Relaxed structures: Pnma NiSi(111) on Pnma PtSi(100)

3 cells of NiSi(111) on 5 of PtSi(100), with [1-10] along [001]; the film is strained by −1.4% and −4.8% in the plane and +2.3% along its normal. The learned potential PET-MAD placed the film on the substrate, for up to three pairs of terminations. DFT then relaxed up to 6 Å on each side of the interface, with the rest of the substrate held and the rest of the film rigid, and the same atoms of each slab alone.

The interface (60 Ni, 50 Pt and 110 Si atoms), relaxed in r2SCAN+rVV10:
220
Lattice="0 5.9317 0 -18.0307 0 0 0 0 40.32" pbc="T T F"
Si -17.138 0.511 7.2
Si -13.532 0.511 7.2
Si -9.926 0.511 7.2
Si -6.319 0.511 7.2
Si -2.713 0.511 7.2
Pt -15.335 1.81 8.015
Pt -11.729 1.81 8.015
Pt -8.123 1.81 8.015
Pt -4.517 1.81 8.015
Pt -0.911 1.81 8.015
Pt -17.136 4.213 8.123
Pt -13.53 4.213 8.123
Pt -9.924 4.213 8.123
Pt -6.318 4.213 8.123
Pt -2.712 4.213 8.123
Si -15.331 5.472 8.964
Si -11.725 5.472 8.964
Si -8.119 5.472 8.964
Si -4.513 5.472 8.964
Si -0.907 5.472 8.964
Si -17.134 2.467 9.796
Si -13.527 2.467 9.796
Si -9.921 2.467 9.796
Si -6.315 2.467 9.796
Si -2.709 2.467 9.796
Pt -15.332 1.109 10.853
Pt -11.726 1.109 10.853
Pt -8.12 1.109 10.853
Pt -4.513 1.109 10.853
Pt -0.907 1.109 10.853
Pt -17.136 4.755 10.942
Pt -13.53 4.755 10.942
Pt -9.924 4.755 10.942
Pt -6.318 4.755 10.942
Pt -2.712 4.755 10.942
Si -15.331 3.408 11.817
Si -11.725 3.408 11.817
Si -8.119 3.408 11.817
Si -4.513 3.408 11.817
Si -0.907 3.408 11.817
Si -17.129 0.491 12.683
Si -13.523 0.491 12.683
Si -9.917 0.491 12.683
Si -6.311 0.491 12.683
Si -2.705 0.491 12.683
Pt -15.326 1.819 13.649
Pt -11.72 1.819 13.649
Pt -8.114 1.819 13.649
Pt -4.508 1.819 13.649
Pt -0.901 1.819 13.649
Pt -17.129 4.113 13.706
Pt -13.523 4.113 13.706
Pt -9.917 4.113 13.706
Pt -6.311 4.113 13.706
Pt -2.705 4.113 13.706
Si -15.326 5.441 14.673
Si -11.72 5.441 14.673
Si -8.114 5.441 14.673
Si -4.508 5.441 14.673
Si -0.901 5.441 14.673
Si -17.123 2.484 15.48
Si -13.538 2.493 15.491
Si -9.944 2.48 15.484
Si -6.323 2.525 15.507
Si -2.715 2.514 15.513
Pt -15.337 1.161 16.446
Pt -8.142 1.172 16.428
Pt -4.534 1.184 16.381
Pt -0.894 1.168 16.42
Pt -17.108 4.807 16.441
Pt -9.961 4.804 16.426
Pt -11.753 1.17 16.451
Pt -13.526 4.802 16.461
Pt -6.345 4.842 16.527
Pt -2.726 4.817 16.572
Si -8.098 3.464 17.439
Si -0.916 3.483 17.446
Si -15.339 3.406 17.523
Si -11.727 3.41 17.541
Si -4.545 3.541 17.552
Si -13.527 0.472 18.317
Si -9.92 0.501 18.275
Si -17.127 0.551 18.282
Si -6.219 0.44 18.396
Si -2.649 0.482 18.384
Pt -4.428 1.796 19.106
Pt -9.855 4.091 19.095
Pt -8.063 1.8 19.192
Pt -0.9 1.851 19.22
Pt -13.544 4.035 19.16
Pt -17.218 4.182 19.158
Pt -15.324 1.7 19.346
Pt -11.704 1.67 19.354
Pt -6.167 4.128 19.529
Pt -2.58 4.198 19.519
Si -15.338 5.322 20.146
Si -8.052 5.482 20.137
Si -11.809 5.291 20.175
Si -0.766 5.626 20.263
Si -4.439 5.498 20.4
Si -8.518 3.151 21.203
Ni -16.2 3.397 21.312
Ni -2.021 2.43 21.427
Ni -10.001 5.03 21.426
Ni -4.382 1.518 21.524
Si -10.811 1.2 21.74
Ni -13.8 4.587 21.651
Ni -8.36 0.973 21.798
Si -14.345 0.829 21.944
Si -2.37 4.598 22.001
Ni -6.949 4.647 22.147
Ni -0.812 0.404 22.39
Ni -12.68 2.34 22.365
Si -0.055 2.652 22.468
Si -5.315 3.205 22.485
Si -17.093 5.016 22.53
Si -6.213 0.854 22.634
Si -11.822 4.485 22.634
Ni -16.371 1.298 22.827
Ni -4.44 5.321 22.784
Ni -10.148 3.058 22.875
Si -2.875 1.055 23.048
Si -14.807 3.026 23.016
Si -8.889 4.93 23.264
Ni -3.272 3.258 23.631
Ni -15.156 5.241 23.701
Ni -12.762 0.239 23.806
Ni -9.216 1.163 23.947
Ni -7.048 2.504 23.917
Ni -0.812 4.289 23.923
Si -12.919 2.464 24.644
Si -0.991 0.595 24.695
Si -6.927 4.607 24.705
Ni -5.561 0.406 24.96
Ni -17.593 2.34 24.959
Ni -11.527 4.262 24.969
Si -15.812 0.994 25.062
Si -4.993 2.616 25.111
Si -16.895 4.541 25.133
Si -3.8 4.948 25.055
Si -10.968 0.564 25.186
Si -9.757 2.921 25.158
Ni -3.167 1.274 25.318
Ni -15.102 3.203 25.292
Si -1.716 2.981 25.516
Si -13.665 4.94 25.509
Ni -9.111 5.193 25.451
Si -7.667 1.036 25.587
Ni -13.884 1.204 26.262
Ni -7.852 3.226 26.312
Ni -1.878 5.176 26.267
Ni -17.528 0.299 26.52
Ni -11.534 2.282 26.565
Ni -5.497 4.268 26.561
Si -5.726 0.534 27.271
Si -17.747 2.512 27.271
Si -11.736 4.489 27.271
Ni -10.301 0.291 27.505
Ni -4.29 2.268 27.505
Ni -16.311 4.246 27.505
Si -15.594 0.535 27.721
Si -2.561 0.912 27.654
Si -9.584 2.512 27.721
Si -14.581 2.889 27.654
Si -3.574 4.489 27.721
Si -8.571 4.866 27.654
Ni -7.856 1.156 27.872
Ni -1.845 3.133 27.872
Ni -13.866 5.11 27.872
Si -12.429 0.913 28.105
Si -6.419 2.89 28.105
Si -0.409 4.867 28.105
Ni -0.612 1.133 28.825
Ni -12.632 3.11 28.825
Ni -6.622 5.087 28.825
Ni -4.245 0.24 29.081
Ni -16.266 2.217 29.081
Ni -10.255 4.195 29.081
Si -10.413 0.475 29.8
Si -4.403 2.452 29.8
Si -16.423 4.429 29.8
Ni -14.997 0.229 29.992
Ni -8.986 2.206 29.992
Ni -2.976 4.184 29.992
Si -7.223 0.851 30.187
Si -1.213 2.828 30.187
Si -13.233 4.806 30.187
Si -2.348 0.477 30.337
Si -14.368 2.455 30.337
Si -8.358 4.432 30.337
Ni -12.568 1.104 30.404
Ni -6.557 3.081 30.404
Ni -0.547 5.058 30.404
Si -17.126 0.854 30.661
Si -11.116 2.831 30.661
Si -5.106 4.808 30.661
Ni -5.282 1.11 31.354
Ni -17.303 3.087 31.354
Ni -11.292 5.064 31.354
Ni -8.948 0.255 31.671
Ni -2.937 2.232 31.671
Ni -14.958 4.209 31.671
Si -15.011 0.431 32.372
Si -9.001 2.408 32.372
Si -2.99 4.385 32.372
Ni -1.662 0.29 32.566
Ni -13.683 2.267 32.566
Ni -7.673 4.244 32.566
Si -12.054 0.768 32.812
Si -6.044 2.745 32.812
Si -0.033 4.722 32.812
Si -6.986 0.507 32.88
Ni -17.263 0.949 32.89
Si -0.976 2.484 32.88
Ni -11.253 2.926 32.89
Si -12.996 4.462 32.88
Ni -5.243 4.904 32.89
Si -3.812 0.677 33.151
Si -15.832 2.654 33.151
Si -9.822 4.632 33.151

The strained slab of Pnma NiSi(111) alone (60 Ni and 60 Si atoms), relaxed in r2SCAN+rVV10:
120
Lattice="0 5.9317 0 -18.0307 0 0 0 0 25.6" pbc="T T F"
Ni -4.226 1.324 6.905
Ni -16.247 3.302 6.905
Ni -10.236 5.278 6.905
Ni -8.137 0.616 7.213
Ni -2.127 2.593 7.213
Ni -14.146 4.571 7.213
Si -14.294 0.815 7.59
Si -8.283 2.792 7.59
Si -2.273 4.769 7.59
Si -11.001 1.116 7.919
Si -4.99 3.093 7.919
Si -17.012 5.071 7.919
Ni -0.761 0.508 8.027
Si -6.073 0.717 7.978
Ni -12.781 2.484 8.027
Si -0.063 2.695 7.977
Ni -6.771 4.462 8.027
Si -12.083 4.671 7.978
Ni -16.395 1.284 8.395
Ni -10.384 3.26 8.395
Ni -4.374 5.238 8.395
Si -2.892 1.035 8.624
Si -14.912 3.012 8.624
Si -8.902 4.989 8.624
Ni -9.128 1.328 9.322
Ni -3.118 3.305 9.323
Ni -15.139 5.282 9.322
Ni -12.759 0.38 9.452
Ni -6.748 2.357 9.452
Ni -0.739 4.335 9.452
Si -0.932 0.617 10.254
Si -12.953 2.594 10.254
Si -6.942 4.571 10.254
Ni -5.546 0.406 10.486
Ni -17.566 2.383 10.486
Ni -11.556 4.36 10.486
Si -15.789 1.04 10.629
Si -9.779 3.017 10.629
Si -3.768 4.994 10.63
Si -10.866 0.649 10.675
Si -4.855 2.627 10.675
Si -16.876 4.604 10.675
Ni -3.089 1.277 10.888
Ni -15.11 3.254 10.888
Ni -9.099 5.231 10.888
Si -7.649 1.042 11.095
Si -1.639 3.02 11.095
Si -13.659 4.997 11.095
Ni -13.86 1.262 11.823
Ni -7.85 3.239 11.823
Ni -1.84 5.217 11.823
Ni -17.5 0.347 12.083
Ni -11.49 2.325 12.083
Ni -5.48 4.302 12.083
Si -5.696 0.577 12.808
Si -17.716 2.554 12.808
Si -11.706 4.531 12.808
Ni -10.27 0.334 13.042
Ni -4.26 2.311 13.042
Ni -16.28 4.288 13.042
Si -2.53 0.954 13.191
Si -14.551 2.931 13.191
Si -8.541 4.908 13.191
Si -15.564 0.577 13.258
Si -9.554 2.554 13.258
Si -3.543 4.532 13.258
Ni -7.825 1.198 13.409
Ni -1.815 3.175 13.409
Ni -13.835 5.153 13.409
Si -12.399 0.955 13.642
Si -6.389 2.932 13.642
Si -0.379 4.91 13.642
Ni -0.582 1.175 14.362
Ni -12.602 3.152 14.362
Ni -6.592 5.129 14.362
Ni -4.215 0.282 14.618
Ni -16.235 2.26 14.618
Ni -10.225 4.237 14.618
Si -10.382 0.517 15.337
Si -4.372 2.494 15.337
Si -16.393 4.472 15.337
Ni -14.966 0.271 15.529
Ni -8.956 2.249 15.529
Ni -2.946 4.226 15.529
Si -7.193 0.893 15.724
Si -1.183 2.871 15.724
Si -13.203 4.848 15.724
Si -2.317 0.52 15.874
Ni -12.537 1.146 15.941
Si -14.338 2.497 15.874
Ni -6.527 3.123 15.941
Si -8.328 4.474 15.874
Ni -0.517 5.1 15.941
Si -17.096 0.896 16.198
Si -11.086 2.873 16.198
Si -5.075 4.851 16.198
Ni -5.252 1.152 16.891
Ni -17.272 3.129 16.891
Ni -11.262 5.106 16.891
Ni -8.917 0.297 17.208
Ni -2.907 2.274 17.208
Ni -14.928 4.251 17.208
Si -14.98 0.473 17.909
Si -8.97 2.45 17.909
Si -2.96 4.428 17.909
Ni -1.632 0.332 18.103
Ni -13.652 2.309 18.103
Ni -7.642 4.287 18.103
Si -12.023 0.81 18.349
Si -6.013 2.787 18.349
Si -0.003 4.765 18.349
Si -6.956 0.549 18.417
Ni -17.233 0.991 18.427
Si -0.945 2.527 18.417
Ni -11.223 2.969 18.427
Si -12.966 4.504 18.417
Ni -5.212 4.946 18.427
Si -3.781 0.719 18.687
Si -15.802 2.697 18.687
Si -9.791 4.674 18.687

The interface (60 Ni, 50 Pt and 110 Si atoms), relaxed in r2SCAN+rVV10:
220
Lattice="0 5.9317 0 -18.0307 0 0 0 0 40.32" pbc="T T F"
Si -17.138 0.511 7.165
Si -13.532 0.511 7.165
Si -9.926 0.511 7.165
Si -6.319 0.511 7.165
Si -2.713 0.511 7.165
Pt -15.335 1.81 7.981
Pt -11.729 1.81 7.981
Pt -8.123 1.81 7.981
Pt -4.517 1.81 7.981
Pt -0.911 1.81 7.981
Pt -17.136 4.213 8.088
Pt -13.53 4.213 8.088
Pt -9.924 4.213 8.088
Pt -6.318 4.213 8.088
Pt -2.712 4.213 8.088
Si -15.331 5.472 8.93
Si -11.725 5.472 8.93
Si -8.119 5.472 8.93
Si -4.513 5.472 8.93
Si -0.907 5.472 8.93
Si -17.134 2.467 9.762
Si -13.527 2.467 9.762
Si -9.921 2.467 9.762
Si -6.315 2.467 9.762
Si -2.709 2.467 9.762
Pt -15.332 1.109 10.818
Pt -11.726 1.109 10.818
Pt -8.12 1.109 10.818
Pt -4.513 1.109 10.818
Pt -0.907 1.109 10.818
Pt -17.136 4.755 10.907
Pt -13.53 4.755 10.907
Pt -9.924 4.755 10.907
Pt -6.318 4.755 10.907
Pt -2.712 4.755 10.907
Si -15.331 3.408 11.782
Si -11.725 3.408 11.782
Si -8.119 3.408 11.782
Si -4.513 3.408 11.782
Si -0.907 3.408 11.782
Si -17.129 0.491 12.648
Si -13.523 0.491 12.648
Si -9.917 0.491 12.648
Si -6.311 0.491 12.648
Si -2.705 0.491 12.648
Pt -15.326 1.819 13.614
Pt -11.72 1.819 13.614
Pt -8.114 1.819 13.614
Pt -4.508 1.819 13.614
Pt -0.901 1.819 13.614
Pt -17.129 4.113 13.671
Pt -13.523 4.113 13.671
Pt -9.917 4.113 13.671
Pt -6.311 4.113 13.671
Pt -2.705 4.113 13.671
Si -15.326 5.441 14.638
Si -11.72 5.441 14.638
Si -8.114 5.441 14.638
Si -4.508 5.441 14.638
Si -0.901 5.441 14.638
Si -17.155 2.483 15.444
Si -13.55 2.483 15.444
Si -9.929 2.479 15.46
Si -6.359 2.48 15.451
Si -2.73 2.51 15.455
Pt -8.16 1.135 16.442
Pt -15.35 1.164 16.413
Pt -11.755 1.155 16.376
Pt -4.547 1.166 16.361
Pt -0.937 1.171 16.407
Pt -17.165 4.804 16.429
Pt -6.367 4.786 16.43
Pt -13.562 4.792 16.46
Pt -9.946 4.768 16.468
Pt -2.732 4.832 16.498
Si -4.517 3.493 17.421
Si -0.967 3.473 17.448
Si -11.761 3.434 17.451
Si -8.115 3.378 17.536
Si -15.357 3.468 17.457
Si -17.186 0.545 18.232
Si -13.606 0.447 18.288
Si -9.869 0.415 18.305
Si -6.341 0.459 18.27
Si -2.668 0.542 18.294
Pt -11.749 1.678 19.128
Pt -4.54 1.819 19.095
Pt -17.208 4.135 19.115
Pt -15.373 1.802 19.23
Pt -6.284 4.092 19.231
Pt -0.886 1.867 19.281
Pt -9.881 3.946 19.251
Pt -13.605 4.05 19.282
Pt -8.085 1.649 19.373
Pt -2.63 4.192 19.447
Si -11.717 5.342 20.043
Si -4.484 5.501 19.952
Si -15.422 5.511 20.098
Si -8.139 5.222 20.212
Si -0.83 5.617 20.244
Ni -11.627 3.348 21.131
Si -17.566 2.792 21.29
Ni -5.21 1.071 21.446
Si -14.089 2.763 21.469
Ni -17.099 4.972 21.52
Si -9.385 3.075 21.629
Si -11.679 1.163 21.687
Si -5.765 4.829 21.798
Si -8.3 0.931 21.92
Ni -15.929 1.31 21.879
Ni -10.144 5.298 21.944
Ni -4.144 3.192 22.037
Si -2.412 4.608 21.971
Si -3.168 1.011 22.203
Ni -1.562 2.446 22.344
Si -14.994 4.872 22.349
Ni -7.847 4.479 22.44
Ni -13.674 0.645 22.578
Si -0.076 0.724 22.577
Si -6.388 2.658 22.636
Si -12.351 4.792 22.664
Ni -10.064 1.527 23.312
Ni -12.508 2.595 23.346
Ni -0.537 4.457 23.317
Ni -6.573 0.497 23.353
Ni -16.222 3.417 23.464
Ni -4.152 5.36 23.527
Si -16.212 1.24 24.215
Si -10.291 5.194 24.232
Si -4.332 3.156 24.295
Ni -2.871 1.426 24.545
Ni -8.905 3.41 24.566
Ni -14.863 5.398 24.613
Si -13.104 0.88 24.743
Si -8.284 1.2 24.749
Si -1.112 2.784 24.651
Si -14.272 3.175 24.728
Si -7.158 4.76 24.715
Si -2.197 5.142 24.725
Ni -0.399 0.565 24.867
Ni -6.476 2.53 24.938
Ni -12.441 4.532 24.947
Si -5.025 0.795 25.124
Si -11.001 2.761 25.09
Si -17.023 4.751 25.102
Ni -17.221 2.543 25.832
Ni -11.186 0.575 25.868
Ni -5.207 4.528 25.861
Ni -2.839 3.471 26.118
Ni -8.866 5.445 26.138
Ni -14.856 1.499 26.15
Si -3.053 1.267 26.853
Si -9.063 3.244 26.853
Si -15.074 5.221 26.853
Ni -7.628 1.51 27.087
Ni -13.638 3.487 27.087
Ni -1.618 5.464 27.087
Si -17.919 0.89 27.236
Si -5.898 2.867 27.236
Si -11.909 4.844 27.236
Si -12.922 1.266 27.302
Si -0.901 3.244 27.302
Si -6.911 5.221 27.302
Ni -5.183 0.645 27.453
Ni -11.193 2.623 27.453
Ni -17.203 4.6 27.453
Si -9.757 0.888 27.687
Si -15.767 2.866 27.687
Si -3.746 4.843 27.687
Ni -15.964 0.671 28.392
Ni -3.943 2.648 28.392
Ni -9.954 4.626 28.392
Ni -1.576 1.569 28.658
Ni -7.586 3.546 28.658
Ni -13.596 5.523 28.658
Si -7.762 1.341 29.384
Si -13.772 3.319 29.384
Si -1.752 5.296 29.384
Ni -12.34 1.575 29.595
Ni -0.319 3.553 29.595
Ni -6.33 5.53 29.595
Si -4.565 0.959 29.766
Si -10.575 2.936 29.766
Si -16.585 4.914 29.766
Si -17.684 1.344 29.863
Si -5.664 3.321 29.863
Si -11.674 5.298 29.863
Ni -9.894 0.718 30.003
Ni -15.904 2.695 30.003
Ni -3.884 4.672 30.003
Si -14.478 0.949 30.22
Si -2.458 2.926 30.22
Si -8.468 4.903 30.22
Ni -2.641 0.728 30.945
Ni -8.651 2.705 30.945
Ni -14.661 4.682 30.945
Ni -6.275 1.621 31.172
Ni -12.285 3.598 31.172
Ni -0.265 5.575 31.172
Si -12.433 1.41 31.96
Si -0.412 3.387 31.96
Si -6.423 5.364 31.96
Ni -17.097 1.591 32.113
Ni -5.076 3.568 32.113
Ni -11.086 5.545 32.113
Ni -14.677 0.91 32.444
Ni -2.656 2.888 32.444
Ni -8.666 4.865 32.444
Si -9.55 1.142 32.532
Si -4.371 1.39 32.456
Si -15.56 3.119 32.532
Si -10.381 3.368 32.456
Si -3.54 5.096 32.532
Si -16.392 5.345 32.456
Si -1.204 1.169 32.79
Si -7.214 3.146 32.79
Si -13.224 5.123 32.79
Ni -7.464 0.995 33.203
Ni -13.474 2.972 33.203
Ni -1.453 4.95 33.203

The strained slab of Pnma NiSi(111) alone (60 Ni and 60 Si atoms), relaxed in r2SCAN+rVV10:
120
Lattice="0 5.9317 0 -18.0307 0 0 0 0 25.6" pbc="T T F"
Ni -5.237 1.051 6.865
Ni -11.246 3.028 6.866
Ni -17.254 5.004 6.867
Si -11.528 0.876 7.205
Si -17.54 2.852 7.205
Si -5.518 4.83 7.205
Si -3.162 0.964 7.544
Si -9.171 2.943 7.544
Si -15.179 4.921 7.544
Si -8.359 0.683 7.616
Ni -16.061 1.162 7.647
Si -14.369 2.66 7.617
Ni -4.042 3.139 7.648
Si -2.35 4.636 7.617
Ni -10.051 5.117 7.647
Ni -13.641 0.493 7.949
Ni -1.622 2.468 7.949
Ni -7.631 4.448 7.949
Si -0.274 0.666 8.063
Si -6.285 2.645 8.063
Si -12.294 4.622 8.063
Ni -6.454 0.472 8.882
Ni -12.464 2.45 8.882
Ni -0.445 4.426 8.882
Ni -10.095 1.383 9.086
Ni -16.106 3.36 9.085
Ni -4.086 5.336 9.087
Si -16.32 1.159 9.848
Si -4.3 3.135 9.848
Si -10.31 5.113 9.848
Ni -2.871 1.394 10.062
Ni -8.881 3.372 10.061
Ni -14.891 5.349 10.061
Si -13.108 0.757 10.198
Si -1.088 2.734 10.198
Si -7.098 4.712 10.198
Si -8.182 1.146 10.282
Si -14.192 3.123 10.281
Si -2.172 5.1 10.282
Ni -0.417 0.527 10.447
Ni -6.427 2.504 10.447
Ni -12.437 4.482 10.447
Si -4.985 0.759 10.68
Si -10.995 2.736 10.68
Si -17.006 4.713 10.679
Ni -11.19 0.529 11.417
Ni -17.201 2.506 11.417
Ni -5.18 4.484 11.417
Ni -14.831 1.443 11.666
Ni -2.81 3.42 11.667
Ni -8.82 5.398 11.666
Si -3.029 1.216 12.39
Si -9.039 3.193 12.39
Si -15.049 5.17 12.39
Ni -7.603 1.459 12.624
Ni -13.614 3.436 12.624
Ni -1.593 5.413 12.624
Si -17.894 0.839 12.773
Si -12.897 1.215 12.84
Si -5.874 2.816 12.773
Si -0.877 3.193 12.84
Si -11.884 4.793 12.773
Si -6.887 5.17 12.84
Ni -5.158 0.594 12.991
Ni -11.168 2.571 12.991
Ni -17.179 4.549 12.991
Si -9.732 0.837 13.224
Si -15.742 2.814 13.224
Si -3.722 4.792 13.224
Ni -15.939 0.62 13.929
Ni -3.919 2.597 13.929
Ni -9.929 4.575 13.929
Ni -1.551 1.518 14.195
Ni -7.561 3.495 14.195
Ni -13.571 5.472 14.195
Si -7.738 1.29 14.922
Si -13.748 3.268 14.922
Si -1.727 5.245 14.922
Ni -12.315 1.524 15.132
Ni -0.295 3.502 15.132
Ni -6.305 5.479 15.132
Si -4.54 0.908 15.303
Si -10.55 2.885 15.303
Si -16.561 4.862 15.303
Si -17.66 1.292 15.401
Si -5.639 3.27 15.401
Si -11.649 5.247 15.401
Ni -9.869 0.667 15.54
Ni -15.879 2.644 15.54
Ni -3.859 4.621 15.54
Si -14.454 0.897 15.758
Si -2.433 2.875 15.758
Si -8.443 4.852 15.758
Ni -2.616 0.677 16.482
Ni -8.626 2.654 16.482
Ni -14.637 4.631 16.482
Ni -6.25 1.57 16.709
Ni -12.26 3.547 16.709
Ni -0.24 5.524 16.709
Si -12.408 1.359 17.497
Si -0.388 3.336 17.497
Si -6.398 5.313 17.497
Ni -17.072 1.54 17.651
Ni -5.051 3.517 17.651
Ni -11.062 5.494 17.651
Ni -14.652 0.859 17.981
Si -4.346 1.339 17.993
Ni -2.632 2.836 17.981
Si -10.357 3.316 17.993
Ni -8.642 4.814 17.981
Si -16.367 5.294 17.993
Si -9.525 1.091 18.069
Si -15.536 3.068 18.069
Si -3.515 5.045 18.069
Si -1.179 1.118 18.327
Si -7.189 3.095 18.327
Si -13.2 5.072 18.327
Ni -7.439 0.944 18.74
Ni -13.449 2.921 18.74
Ni -1.429 4.899 18.74

The interface (60 Ni, 50 Pt and 110 Si atoms), relaxed in r2SCAN+rVV10:
220
Lattice="0 5.9317 0 -18.0307 0 0 0 0 40.32" pbc="T T F"
Si -17.138 0.511 7.072
Si -13.532 0.511 7.072
Si -9.926 0.511 7.072
Si -6.319 0.511 7.072
Si -2.713 0.511 7.072
Pt -15.335 1.81 7.888
Pt -11.729 1.81 7.888
Pt -8.123 1.81 7.888
Pt -4.517 1.81 7.888
Pt -0.911 1.81 7.888
Pt -17.136 4.213 7.995
Pt -13.53 4.213 7.995
Pt -9.924 4.213 7.995
Pt -6.318 4.213 7.995
Pt -2.712 4.213 7.995
Si -15.331 5.472 8.836
Si -11.725 5.472 8.836
Si -8.119 5.472 8.836
Si -4.513 5.472 8.836
Si -0.907 5.472 8.836
Si -17.134 2.467 9.669
Si -13.527 2.467 9.669
Si -9.921 2.467 9.669
Si -6.315 2.467 9.669
Si -2.709 2.467 9.669
Pt -15.332 1.109 10.725
Pt -11.726 1.109 10.725
Pt -8.12 1.109 10.725
Pt -4.513 1.109 10.725
Pt -0.907 1.109 10.725
Pt -17.136 4.755 10.814
Pt -13.53 4.755 10.814
Pt -9.924 4.755 10.814
Pt -6.318 4.755 10.814
Pt -2.712 4.755 10.814
Si -15.331 3.408 11.689
Si -11.725 3.408 11.689
Si -8.119 3.408 11.689
Si -4.513 3.408 11.689
Si -0.907 3.408 11.689
Si -17.129 0.491 12.555
Si -13.523 0.491 12.555
Si -9.917 0.491 12.555
Si -6.311 0.491 12.555
Si -2.705 0.491 12.555
Pt -15.326 1.819 13.521
Pt -11.72 1.819 13.521
Pt -8.114 1.819 13.521
Pt -4.508 1.819 13.521
Pt -0.901 1.819 13.521
Pt -17.129 4.113 13.578
Pt -13.523 4.113 13.578
Pt -9.917 4.113 13.578
Pt -6.311 4.113 13.578
Pt -2.705 4.113 13.578
Si -15.326 5.441 14.545
Si -11.72 5.441 14.545
Si -8.114 5.441 14.545
Si -4.508 5.441 14.545
Si -0.901 5.441 14.545
Si -9.96 2.497 15.349
Si -6.327 2.483 15.336
Si -17.14 2.498 15.375
Si -13.571 2.494 15.37
Si -2.718 2.507 15.364
Pt -15.378 1.143 16.338
Pt -11.772 1.164 16.315
Pt -8.153 1.179 16.297
Pt -4.529 1.183 16.318
Pt -0.942 1.176 16.282
Pt -6.333 4.814 16.331
Pt -17.157 4.786 16.398
Pt -13.59 4.795 16.396
Pt -9.969 4.82 16.378
Pt -2.725 4.817 16.373
Si -11.759 3.485 17.315
Si -8.156 3.491 17.315
Si -4.521 3.474 17.322
Si -15.336 3.422 17.419
Si -0.899 3.458 17.39
Si -6.351 0.603 18.128
Si -17.002 0.428 18.223
Si -13.508 0.467 18.212
Si -9.92 0.522 18.174
Si -2.656 0.601 18.172
Pt -11.741 1.838 19.091
Pt -0.743 1.775 19.102
Pt -8.148 1.872 19.11
Pt -6.357 4.18 19.064
Pt -15.276 1.743 19.228
Pt -4.511 1.916 19.159
Pt -9.895 4.129 19.197
Pt -2.703 4.145 19.186
Pt -16.952 4.096 19.332
Pt -13.331 4.131 19.294
Si -0.821 5.351 19.817
Si -4.546 5.53 19.769
Si -8.167 5.579 20.017
Si -15.089 5.363 20.12
Si -11.575 5.633 20.136
Si -12.278 2.591 21.334
Si -8.933 2.777 21.339
Si -6.277 4.484 21.445
Si -4.007 2.552 21.516
Si -0.497 0.792 21.582
Si -2.955 4.814 21.646
Ni -16.996 2.409 21.665
Ni -4.781 0.386 21.779
Si -15.164 1.091 21.768
Ni -10.699 4.317 21.751
Ni -14.446 3.302 21.92
Si -16.475 4.514 21.9
Si -10.026 0.613 21.994
Si -12.944 4.994 22.208
Ni -8.323 5.156 22.202
Si -6.888 1.01 22.282
Ni -2.541 1.132 22.355
Si -1.203 2.984 22.37
Ni -13.233 1.218 22.914
Ni -7.261 3.1 22.987
Ni -4.751 4.102 23.077
Ni -1.218 5.141 23.111
Ni -16.886 0.327 23.191
Ni -10.842 2.262 23.205
Si -4.981 0.521 24.001
Si -17.076 2.543 23.958
Si -10.998 4.471 23.989
Ni -15.603 4.279 24.184
Ni -9.575 0.285 24.273
Ni -3.576 2.29 24.341
Si -13.841 2.918 24.277
Si -14.933 0.565 24.416
Si -7.811 4.821 24.421
Si -1.81 0.924 24.482
Si -8.958 2.518 24.471
Si -2.974 4.495 24.483
Ni -7.155 1.162 24.613
Ni -13.16 5.138 24.578
Ni -1.156 3.166 24.677
Si -11.742 0.946 24.793
Si -5.73 2.928 24.794
Si -17.725 4.905 24.855
Ni -17.898 1.182 25.577
Ni -11.936 3.143 25.554
Ni -5.892 5.122 25.576
Ni -15.549 2.241 25.803
Ni -3.552 0.26 25.859
Ni -9.554 4.215 25.863
Si -9.767 0.486 26.547
Si -15.761 4.431 26.519
Si -3.759 2.465 26.571
Ni -14.337 0.244 26.8
Ni -8.327 2.221 26.8
Ni -2.316 4.198 26.8
Si -6.597 0.864 26.949
Si -0.587 2.841 26.949
Si -12.607 4.819 26.949
Si -1.6 0.487 27.016
Si -13.62 2.464 27.016
Si -7.61 4.442 27.016
Ni -11.892 1.108 27.166
Ni -5.882 3.086 27.166
Ni -17.902 5.063 27.166
Si -16.466 0.865 27.4
Si -10.455 2.842 27.4
Si -4.445 4.82 27.4
Ni -4.641 1.083 28.105
Ni -16.662 3.061 28.105
Ni -10.652 5.038 28.105
Ni -8.285 0.188 28.381
Ni -2.275 2.165 28.381
Ni -14.295 4.142 28.381
Si -14.481 0.408 29.1
Si -8.47 2.385 29.1
Si -2.46 4.363 29.1
Ni -1.023 0.172 29.3
Ni -13.043 2.15 29.3
Ni -7.033 4.127 29.3
Si -11.26 0.795 29.493
Si -5.25 2.772 29.493
Si -17.27 4.749 29.493
Si -6.352 0.406 29.567
Si -0.342 2.383 29.567
Si -12.362 4.36 29.567
Ni -16.599 1.03 29.709
Ni -10.588 3.007 29.709
Ni -4.578 4.984 29.709
Si -3.189 0.823 29.944
Si -15.209 2.8 29.944
Si -9.199 4.777 29.944
Ni -9.357 1.054 30.712
Ni -3.346 3.031 30.712
Ni -15.367 5.009 30.712
Ni -12.981 0.13 30.858
Ni -6.971 2.107 30.858
Ni -0.961 4.084 30.858
Si -1.167 0.419 31.566
Si -13.187 2.396 31.566
Si -7.177 4.374 31.566
Ni -5.715 0.186 31.803
Ni -17.735 2.164 31.803
Ni -11.725 4.141 31.803
Si -11.103 0.361 32.237
Si -16.029 0.738 32.168
Ni -3.304 0.951 32.19
Si -5.093 2.338 32.237
Si -10.019 2.715 32.168
Ni -15.324 2.929 32.19
Si -17.113 4.315 32.237
Si -4.009 4.693 32.168
Ni -9.314 4.906 32.19
Si -7.832 0.671 32.558
Si -1.822 2.648 32.558
Si -13.842 4.626 32.558
Ni -13.985 0.86 32.994
Ni -7.974 2.837 32.994
Ni -1.964 4.814 32.994
Ni -17.858 0.141 33.292
Ni -11.848 2.119 33.292
Ni -5.837 4.096 33.292
